Relaxed structures from a DFT study of the Ga vacancy at the threading edge (a-type) dislocation in GaN (P63mc)

They can include metastable forms and reference structures, such as a clean host or a free molecule. Learned potentials proposed many of the starting structures, and made any amorphous part.

The defect in the dipole's cell (Ga339N340, net moment 1 μB), relaxed in r2SCAN:
679
Lattice="27.1054 0 -0.0001 1.511 27.6512 -0.0001 0 0 10.3674" pbc="T T T"
Ga 21.076 9.762 0
Ga 24.169 9.847 0.003
Ga 27.194 10.052 0
Ga 19.518 12.525 0
Ga 22.58 12.557 0.006
Ga 25.583 12.776 0.001
Ga 1.438 13.067 0
Ga 21.035 15.24 0.005
Ga 24.008 15.482 0.003
Ga 26.965 15.782 0.005
Ga 2.884 15.98 0.002
Ga 5.963 16.059 -0.001
Ga 22.401 18.097 0.039
Ga 25.295 18.498 0.009
Ga 1.246 18.69 0.002
Ga 4.365 18.796 0
Ga 21.055 23.702 0.005
Ga 24.537 23.912 0.002
Ga 26.141 26.66 -0.001
N 9.895 7.408 1.95
N 5.213 7.796 1.95
N 6.782 7.805 1.95
N 17.976 9.802 1.942
N 21.079 9.767 1.944
N 14.906 9.949 1.943
N 24.173 9.853 1.946
N 11.879 10.143 1.941
N 27.211 10.058 1.944
N 3.035 10.381 1.924
N 8.944 10.418 1.922
N 5.989 10.652 1.899
N 19.524 12.539 1.933
N 22.573 12.569 1.939
N 16.505 12.698 1.936
N 25.579 12.778 1.943
N 13.511 12.915 1.939
N 1.432 13.074 1.939
N 10.534 13.137 1.935
N 4.436 13.298 1.929
N 7.526 13.316 1.928
N 21.033 15.261 1.923
N 18.055 15.418 1.921
N 24.018 15.469 1.94
N 15.093 15.684 1.935
N 26.963 15.79 1.948
N 12.094 15.88 1.937
N 2.879 15.995 1.941
N 9.06 16.032 1.937
N 5.967 16.071 1.939
N 19.605 18.088 1.866
N 16.72 18.441 1.929
N 13.705 18.619 1.936
N 1.271 18.699 1.945
N 4.376 18.8 1.945
N 7.512 18.818 1.944
N 10.634 18.753 1.941
N 18.68 21.129 1.881
N 23.443 21.172 1.916
N 15.541 21.288 1.932
N 26.557 21.338 1.947
N 12.346 21.435 1.944
N 9.128 21.527 1.949
N 19.527 1.528 1.96
N 16.198 1.58 1.96
N 22.864 1.572 1.962
N 12.828 1.732 1.959
N 26.256 1.721 1.962
N 2.566 1.902 1.965
N 9.431 1.913 1.963
N 6.002 2.077 1.971
N 17.884 4.271 1.956
N 21.17 4.259 1.957
N 24.48 4.331 1.959
N 14.589 4.363 1.957
N 0.737 4.492 1.962
N 11.248 4.526 1.96
N 4.173 4.703 1.97
N 7.824 4.719 1.969
N 19.526 7 1.951
N 22.738 7.024 1.952
N 16.323 7.065 1.951
N 25.961 7.142 1.954
N 13.121 7.207 1.952
N 2.096 7.362 1.952
N 22.489 18.057 1.952
N 25.339 18.503 1.954
N 2.666 21.477 1.952
N 5.899 21.543 1.951
N 21.039 23.636 1.98
N 17.546 23.862 1.961
N 24.553 23.894 1.968
N 14.161 24.046 1.953
N 27.952 24.074 1.96
N 4.199 24.213 1.959
N 10.825 24.196 1.955
N 7.515 24.256 1.957
N 19.36 26.456 1.964
N 22.72 26.461 1.967
N 15.959 26.619 1.959
N 26.143 26.631 1.964
N 2.446 26.805 1.962
N 12.57 26.798 1.958
N 5.837 26.956 1.963
N 9.191 26.954 1.962
Ga 22.191 19.879 2.418
Ga 17.858 0.668 2.586
Ga 21.2 0.67 2.588
Ga 14.483 0.812 2.587
Ga 24.591 0.817 2.591
Ga 0.893 0.991 2.592
Ga 11.095 0.989 2.588
Ga 4.313 1.16 2.588
Ga 7.688 1.16 2.587
Ga 16.221 3.43 2.587
Ga 19.525 3.375 2.588
Ga 22.838 3.418 2.589
Ga 12.886 3.575 2.587
Ga 26.193 3.559 2.59
Ga 2.489 3.744 2.594
Ga 9.504 3.758 2.592
Ga 6 3.957 2.594
Ga 17.91 6.114 2.589
Ga 21.14 6.1 2.59
Ga 14.685 6.207 2.587
Ga 24.381 6.171 2.59
Ga 0.535 6.329 2.59
Ga 11.45 6.369 2.587
Ga 3.822 6.529 2.591
Ga 8.176 6.548 2.589
Ga 19.521 8.837 2.592
Ga 16.399 8.905 2.591
Ga 22.654 8.86 2.594
Ga 25.762 8.978 2.596
Ga 13.323 9.051 2.591
Ga 1.701 9.189 2.596
Ga 10.291 9.242 2.592
Ga 4.611 9.555 2.588
Ga 7.378 9.569 2.587
Ga 17.976 11.632 2.59
Ga 21.06 11.593 2.593
Ga 24.136 11.683 2.597
Ga 14.944 11.792 2.588
Ga 27.15 11.9 2.595
Ga 11.946 11.996 2.587
Ga 3.004 12.203 2.592
Ga 8.972 12.241 2.588
Ga 5.986 12.409 2.59
Ga 19.509 14.349 2.588
Ga 22.583 14.381 2.596
Ga 16.501 14.529 2.584
Ga 25.579 14.607 2.6
Ga 13.529 14.764 2.585
Ga 1.429 14.907 2.595
Ga 10.532 14.97 2.587
Ga 4.44 15.103 2.593
Ga 7.505 15.122 2.591
Ga 21.044 17.039 2.595
Ga 18.07 17.23 2.564
Ga 24.025 17.271 2.637
Ga 15.148 17.529 2.581
Ga 26.921 17.63 2.597
Ga 12.128 17.718 2.584
Ga 2.848 17.819 2.594
Ga 5.948 17.893 2.591
Ga 9.057 17.856 2.588
Ga 19.859 19.843 2.552
Ga 17.026 20.264 2.576
Ga 25.059 20.324 2.611
Ga 13.894 20.449 2.578
Ga 28.201 20.522 2.592
Ga 4.298 20.628 2.589
Ga 7.509 20.647 2.586
Ga 10.711 20.584 2.583
Ga 19.202 22.906 2.578
Ga 22.914 22.918 2.602
Ga 15.791 23.112 2.575
Ga 26.31 23.152 2.588
Ga 2.557 23.305 2.588
Ga 12.453 23.268 2.581
Ga 5.867 23.376 2.587
Ga 9.155 23.362 2.584
Ga 21.043 25.545 2.585
Ga 17.62 25.703 2.585
Ga 24.474 25.723 2.592
Ga 14.223 25.882 2.584
Ga 27.886 25.903 2.591
Ga 10.849 26.039 2.585
Ga 4.17 26.052 2.588
Ga 7.513 26.1 2.586
N 21.805 19.862 4.445
N 16.22 3.446 4.548
N 19.524 3.393 4.549
N 22.836 3.44 4.55
N 12.893 3.589 4.549
N 17.913 6.119 4.542
N 21.133 6.108 4.543
N 14.709 6.207 4.54
N 24.355 6.178 4.543
N 0.453 6.32 4.54
N 11.534 6.355 4.538
N 3.564 6.487 4.521
N 8.437 6.505 4.519
N 19.517 8.833 4.536
N 16.401 8.896 4.534
N 22.648 8.856 4.537
N 13.339 9.035 4.533
N 25.746 8.967 4.536
N 1.661 9.17 4.532
N 10.332 9.219 4.53
N 4.537 9.54 4.501
N 7.452 9.555 4.5
N 17.965 11.617 4.528
N 21.058 11.582 4.532
N 24.143 11.669 4.535
N 14.937 11.776 4.53
N 27.151 11.889 4.537
N 11.942 11.976 4.532
N 2.998 12.198 4.524
N 8.978 12.235 4.521
N 5.986 12.374 4.511
N 19.497 14.328 4.516
N 22.592 14.359 4.525
N 16.494 14.516 4.522
N 25.572 14.609 4.541
N 13.522 14.745 4.53
N 1.429 14.898 4.535
N 10.526 14.959 4.529
N 4.444 15.088 4.529
N 7.498 15.106 4.527
N 21.042 16.995 4.503
N 18.092 17.226 4.493
N 15.168 17.515 4.525
N 26.892 17.62 4.541
N 12.136 17.708 4.533
N 2.838 17.812 4.539
N 9.055 17.849 4.534
N 5.943 17.888 4.536
N 20.245 19.82 4.496
N 17.199 20.249 4.544
N 13.948 20.448 4.542
N 4.283 20.634 4.546
N 10.726 20.586 4.542
N 7.509 20.653 4.543
N 15.813 23.116 4.545
N 12.461 23.282 4.546
N 5.865 23.393 4.549
N 9.157 23.377 4.547
N 17.853 0.693 4.553
N 21.203 0.699 4.555
N 14.482 0.833 4.551
N 24.59 0.846 4.554
N 0.892 1.02 4.556
N 11.095 1.012 4.553
N 4.319 1.193 4.559
N 7.684 1.191 4.558
N 26.184 3.579 4.551
N 2.476 3.758 4.559
N 9.518 3.769 4.557
N 6.001 4.017 4.571
N 23.958 17.299 4.563
N 24.888 20.311 4.563
N 28.149 20.525 4.553
N 19.24 22.914 4.553
N 22.846 22.952 4.562
N 26.286 23.166 4.555
N 2.55 23.324 4.552
N 21.04 25.585 4.559
N 17.624 25.719 4.554
N 24.467 25.749 4.558
N 14.226 25.902 4.55
N 27.883 25.931 4.555
N 4.173 26.081 4.555
N 7.513 26.122 4.552
N 10.847 26.063 4.552
Ga 4.884 7.716 5.085
Ga 7.111 7.727 5.084
Ga 19.527 1.55 5.179
Ga 16.196 1.604 5.178
Ga 22.868 1.6 5.18
Ga 26.253 1.746 5.181
Ga 12.83 1.753 5.178
Ga 2.56 1.925 5.181
Ga 9.435 1.933 5.178
Ga 6.001 2.11 5.177
Ga 17.885 4.285 5.178
Ga 21.168 4.274 5.179
Ga 24.473 4.349 5.178
Ga 14.595 4.376 5.175
Ga 0.717 4.505 5.176
Ga 11.267 4.534 5.173
Ga 4.125 4.73 5.182
Ga 7.871 4.744 5.181
Ga 19.525 7.003 5.179
Ga 22.725 7.029 5.18
Ga 16.334 7.065 5.177
Ga 25.916 7.144 5.179
Ga 13.167 7.203 5.175
Ga 1.948 7.354 5.179
Ga 10.044 7.395 5.176
Ga 17.973 9.793 5.181
Ga 21.076 9.761 5.184
Ga 24.169 9.847 5.186
Ga 14.909 9.937 5.18
Ga 11.895 10.127 5.18
Ga 27.193 10.052 5.186
Ga 3.011 10.381 5.178
Ga 8.968 10.415 5.176
Ga 5.989 10.576 5.166
Ga 19.518 12.523 5.183
Ga 22.581 12.555 5.188
Ga 16.496 12.683 5.179
Ga 25.581 12.777 5.19
Ga 13.502 12.894 5.178
Ga 1.437 13.067 5.185
Ga 10.527 13.124 5.179
Ga 4.447 13.271 5.182
Ga 7.512 13.288 5.18
Ga 21.037 15.232 5.179
Ga 18.055 15.404 5.173
Ga 24.001 15.48 5.21
Ga 15.086 15.662 5.176
Ga 26.964 15.781 5.19
Ga 12.086 15.864 5.18
Ga 2.883 15.98 5.187
Ga 9.047 16.016 5.182
Ga 5.963 16.059 5.184
Ga 19.647 18.054 5.185
Ga 22.385 18.146 5.235
Ga 16.755 18.411 5.172
Ga 25.299 18.495 5.207
Ga 13.721 18.603 5.177
Ga 1.245 18.689 5.192
Ga 10.635 18.744 5.18
Ga 4.364 18.796 5.186
Ga 7.506 18.813 5.183
Ga 18.937 21.096 5.213
Ga 15.629 21.277 5.176
Ga 26.454 21.329 5.201
Ga 12.371 21.438 5.177
Ga 2.632 21.483 5.186
Ga 9.131 21.533 5.179
Ga 5.888 21.55 5.182
Ga 21.058 23.71 5.182
Ga 17.564 23.872 5.177
Ga 24.53 23.901 5.195
Ga 14.171 24.06 5.176
Ga 27.936 24.089 5.185
Ga 4.194 24.231 5.181
Ga 10.825 24.213 5.177
Ga 7.512 24.272 5.179
Ga 19.359 26.49 5.178
Ga 22.729 26.496 5.181
Ga 15.961 26.642 5.179
Ga 26.139 26.657 5.185
Ga 2.443 26.831 5.183
Ga 12.569 26.822 5.178
Ga 5.839 26.981 5.18
Ga 9.185 26.978 5.178
Ga 23.128 21.119 5.269
N 19.526 1.529 7.144
N 16.198 1.58 7.143
N 22.865 1.574 7.146
N 12.831 1.727 7.144
N 26.257 1.721 7.146
N 2.566 1.901 7.149
N 9.433 1.91 7.147
N 17.884 4.271 7.14
N 21.17 4.26 7.14
N 24.481 4.333 7.142
N 14.588 4.362 7.14
N 0.738 4.492 7.146
N 11.248 4.524 7.144
N 19.526 7 7.135
N 22.739 7.025 7.136
N 16.322 7.064 7.134
N 25.961 7.145 7.138
N 13.121 7.207 7.135
N 2.095 7.366 7.136
N 9.895 7.407 7.134
N 5.212 7.798 7.134
N 6.781 7.806 7.134
N 17.975 9.8 7.126
N 21.079 9.767 7.128
N 14.906 9.95 7.127
N 24.173 9.857 7.13
N 11.878 10.144 7.125
N 27.206 10.069 7.129
N 3.033 10.384 7.108
N 8.943 10.418 7.106
N 5.988 10.653 7.083
N 19.52 12.532 7.117
N 22.573 12.569 7.122
N 16.505 12.7 7.12
N 25.563 12.809 7.131
N 13.511 12.916 7.123
N 1.426 13.081 7.123
N 10.534 13.138 7.119
N 4.433 13.3 7.114
N 7.525 13.317 7.112
N 21.025 15.226 7.096
N 18.057 15.424 7.107
N 23.965 15.543 7.14
N 15.094 15.687 7.12
N 26.946 15.804 7.13
N 12.095 15.882 7.122
N 2.87 15.997 7.126
N 9.059 16.033 7.121
N 5.963 16.071 7.123
N 19.61 18.093 7.09
N 22.275 18.288 7.147
N 16.734 18.434 7.105
N 25.279 18.521 7.136
N 13.715 18.618 7.119
N 1.236 18.695 7.133
N 4.362 18.798 7.13
N 7.509 18.817 7.128
N 10.638 18.753 7.125
N 15.642 21.26 7.13
N 26.47 21.318 7.148
N 12.376 21.428 7.132
N 2.638 21.469 7.14
N 5.892 21.539 7.136
N 9.135 21.524 7.134
N 17.581 23.82 7.144
N 14.178 24.03 7.138
N 27.941 24.065 7.145
N 4.195 24.208 7.143
N 10.831 24.191 7.139
N 7.516 24.253 7.141
N 19.36 26.46 7.148
N 15.968 26.606 7.144
N 26.142 26.632 7.148
N 2.443 26.802 7.146
N 12.575 26.792 7.143
N 5.837 26.954 7.147
N 9.192 26.951 7.146
N 6.002 2.075 7.155
N 4.173 4.704 7.154
N 7.824 4.718 7.153
N 19.014 21.014 7.155
N 23.18 21.135 7.161
N 21.041 23.67 7.156
N 24.542 23.895 7.154
N 22.72 26.468 7.15
Ga 20.494 19.711 7.682
Ga 17.197 20.229 7.74
Ga 17.856 0.669 7.77
Ga 21.201 0.673 7.772
Ga 14.487 0.803 7.77
Ga 24.591 0.817 7.774
Ga 0.892 0.989 7.775
Ga 11.097 0.985 7.771
Ga 4.313 1.158 7.772
Ga 7.689 1.158 7.77
Ga 16.22 3.429 7.771
Ga 19.525 3.376 7.772
Ga 22.838 3.42 7.773
Ga 12.887 3.572 7.771
Ga 26.193 3.559 7.774
Ga 2.489 3.743 7.778
Ga 9.504 3.756 7.775
Ga 6 3.957 7.778
Ga 17.909 6.114 7.772
Ga 21.14 6.101 7.774
Ga 14.685 6.207 7.771
Ga 24.381 6.173 7.774
Ga 0.535 6.33 7.773
Ga 11.45 6.368 7.77
Ga 3.821 6.53 7.774
Ga 8.176 6.547 7.773
Ga 19.52 8.836 7.776
Ga 16.398 8.904 7.775
Ga 22.655 8.861 7.778
Ga 25.762 8.981 7.78
Ga 13.322 9.052 7.774
Ga 1.697 9.195 7.779
Ga 10.291 9.243 7.776
Ga 4.609 9.557 7.772
Ga 7.377 9.57 7.77
Ga 17.972 11.628 7.774
Ga 21.059 11.593 7.777
Ga 24.135 11.688 7.781
Ga 14.944 11.794 7.772
Ga 27.138 11.918 7.777
Ga 11.946 11.996 7.771
Ga 2.998 12.207 7.775
Ga 8.971 12.242 7.772
Ga 5.983 12.41 7.773
Ga 19.498 14.339 7.773
Ga 22.578 14.38 7.783
Ga 16.502 14.534 7.766
Ga 25.541 14.656 7.78
Ga 13.53 14.766 7.768
Ga 1.412 14.916 7.777
Ga 10.532 14.971 7.771
Ga 4.433 15.106 7.776
Ga 7.503 15.123 7.774
Ga 21.034 16.995 7.75
Ga 18.08 17.241 7.759
Ga 23.862 17.412 7.777
Ga 15.16 17.534 7.764
Ga 26.862 17.645 7.782
Ga 12.135 17.721 7.768
Ga 2.825 17.822 7.776
Ga 5.94 17.894 7.774
Ga 9.057 17.858 7.771
Ga 24.845 20.335 7.752
Ga 13.947 20.444 7.756
Ga 28.145 20.52 7.77
Ga 4.282 20.626 7.771
Ga 7.509 20.646 7.769
Ga 10.726 20.583 7.765
Ga 19.269 22.876 7.766
Ga 22.869 22.896 7.767
Ga 15.818 23.094 7.761
Ga 26.286 23.142 7.769
Ga 2.548 23.3 7.771
Ga 12.464 23.263 7.765
Ga 5.864 23.374 7.77
Ga 9.158 23.36 7.768
Ga 21.045 25.554 7.77
Ga 17.634 25.679 7.765
Ga 24.471 25.72 7.773
Ga 14.231 25.871 7.767
Ga 27.881 25.897 7.773
Ga 4.168 26.049 7.772
Ga 10.852 26.035 7.769
Ga 7.513 26.097 7.77
N 17.853 0.693 9.738
N 21.202 0.7 9.739
N 14.482 0.834 9.734
N 24.591 0.849 9.738
N 0.892 1.021 9.739
N 11.095 1.013 9.736
N 4.319 1.194 9.743
N 7.684 1.191 9.742
N 16.22 3.446 9.732
N 19.524 3.393 9.733
N 22.836 3.44 9.734
N 12.893 3.589 9.732
N 26.184 3.58 9.735
N 2.476 3.759 9.742
N 9.518 3.769 9.741
N 17.913 6.12 9.726
N 21.133 6.108 9.727
N 14.71 6.208 9.724
N 24.355 6.178 9.727
N 0.453 6.321 9.724
N 11.535 6.356 9.721
N 3.564 6.488 9.704
N 8.437 6.505 9.703
N 19.517 8.833 9.72
N 16.401 8.896 9.718
N 22.648 8.857 9.721
N 13.34 9.036 9.717
N 25.745 8.968 9.72
N 1.661 9.17 9.715
N 10.332 9.219 9.713
N 4.537 9.541 9.684
N 7.452 9.555 9.684
N 17.966 11.618 9.713
N 21.058 11.583 9.716
N 24.142 11.671 9.718
N 14.937 11.776 9.714
N 27.151 11.889 9.718
N 11.942 11.976 9.715
N 2.998 12.198 9.707
N 8.978 12.235 9.705
N 5.986 12.374 9.694
N 19.499 14.331 9.703
N 22.587 14.362 9.713
N 16.495 14.518 9.705
N 25.575 14.609 9.718
N 13.522 14.745 9.713
N 1.429 14.898 9.718
N 10.526 14.959 9.713
N 4.444 15.088 9.712
N 7.498 15.106 9.71
N 21.038 16.997 9.673
N 18.086 17.23 9.685
N 23.96 17.305 9.704
N 15.166 17.516 9.711
N 26.889 17.622 9.727
N 12.135 17.708 9.716
N 2.838 17.812 9.721
N 9.055 17.849 9.717
N 5.943 17.888 9.719
N 20.367 19.876 9.655
N 17.184 20.24 9.701
N 24.903 20.315 9.726
N 13.944 20.446 9.718
N 28.155 20.524 9.73
N 4.285 20.634 9.728
N 10.725 20.586 9.723
N 7.509 20.653 9.726
N 19.241 22.925 9.74
N 22.851 22.972 9.746
N 15.815 23.118 9.73
N 26.287 23.172 9.74
N 2.55 23.326 9.735
N 12.462 23.282 9.729
N 5.866 23.393 9.732
N 9.157 23.377 9.73
N 21.041 25.582 9.748
N 17.624 25.721 9.733
N 24.469 25.756 9.742
N 14.226 25.902 9.732
N 27.883 25.933 9.738
N 4.173 26.081 9.738
N 7.513 26.122 9.735
N 10.847 26.063 9.735
N 6.001 4.017 9.754
Ga 4.884 7.716 10.268
Ga 7.111 7.727 10.267
Ga 5.989 10.576 10.349
Ga 19.648 18.09 10.311
N 21.675 19.902 10.334
Ga 18.894 21.087 10.298
Ga 23.188 21.14 10.318
Ga 15.619 21.276 10.339
Ga 16.196 1.604 10.361
Ga 19.527 1.55 10.362
Ga 22.867 1.6 10.364
Ga 26.253 1.748 10.365
Ga 12.829 1.754 10.361
Ga 2.56 1.926 10.364
Ga 9.435 1.933 10.361
Ga 6.001 2.11 10.36
Ga 17.885 4.285 10.361
Ga 21.168 4.275 10.362
Ga 24.473 4.349 10.362
Ga 14.595 4.376 10.359
Ga 0.717 4.505 10.36
Ga 11.267 4.534 10.356
Ga 4.125 4.73 10.366
Ga 7.871 4.744 10.364
Ga 19.525 7.004 10.363
Ga 22.725 7.029 10.364
Ga 16.334 7.066 10.361
Ga 25.916 7.144 10.362
Ga 13.167 7.203 10.358
Ga 1.948 7.354 10.362
Ga 10.044 7.395 10.359
Ga 17.973 9.794 10.365
Ga 14.91 9.937 10.363
Ga 11.895 10.127 10.363
Ga 3.011 10.381 10.362
Ga 8.968 10.415 10.359
Ga 16.496 12.684 10.361
Ga 13.502 12.894 10.361
Ga 10.527 13.124 10.363
Ga 4.447 13.271 10.365
Ga 7.512 13.288 10.364
Ga 18.056 15.406 10.357
Ga 15.086 15.661 10.358
Ga 12.085 15.863 10.363
Ga 9.047 16.016 10.365
Ga 16.749 18.416 10.355
Ga 13.719 18.604 10.36
Ga 10.634 18.744 10.363
Ga 7.506 18.813 10.365
Ga 26.468 21.329 10.356
Ga 12.368 21.438 10.355
Ga 2.637 21.483 10.364
Ga 9.13 21.533 10.361
Ga 5.889 21.55 10.364
Ga 17.563 23.878 10.361
Ga 14.169 24.062 10.358
Ga 27.939 24.093 10.366
Ga 4.195 24.232 10.364
Ga 10.824 24.213 10.36
Ga 7.513 24.273 10.363
Ga 19.359 26.488 10.361
Ga 22.728 26.496 10.364
Ga 15.96 26.644 10.36
Ga 2.443 26.832 10.365
Ga 12.568 26.822 10.361
Ga 5.839 26.981 10.363
Ga 9.185 26.978 10.361
